Relaxed structures: WS2 on PtSe2

In the stack, the two sheets are strained by up to about 3% to share a cell.

The stack (Pt3S8Se6W4), relaxed in r2SCAN+rVV10:
21
Lattice="6.3681 0 0 -3.1841 5.515 0 0 0 23.2281" pbc="T T F"
Se 2.123 -0.001 6.995
Se -1.06 1.838 6.995
Se 2.123 3.677 6.995
Pt 0 0 8.328
Pt 3.185 1.838 8.324
Pt 0 3.677 8.327
Se 4.243 0.003 9.658
Se 1.067 1.838 9.655
Se 4.244 3.674 9.659
S 0.305 2.009 13.11
S 3.493 2.007 13.101
S -1.281 4.768 13.104
S 1.903 4.763 13.106
W 0.31 0.17 14.665
W 3.495 0.17 14.665
W -1.283 2.928 14.665
W 1.902 2.927 14.665
S 0.31 2.008 16.225
S 3.494 2.008 16.224
S -1.282 4.766 16.225
S 1.902 4.766 16.225
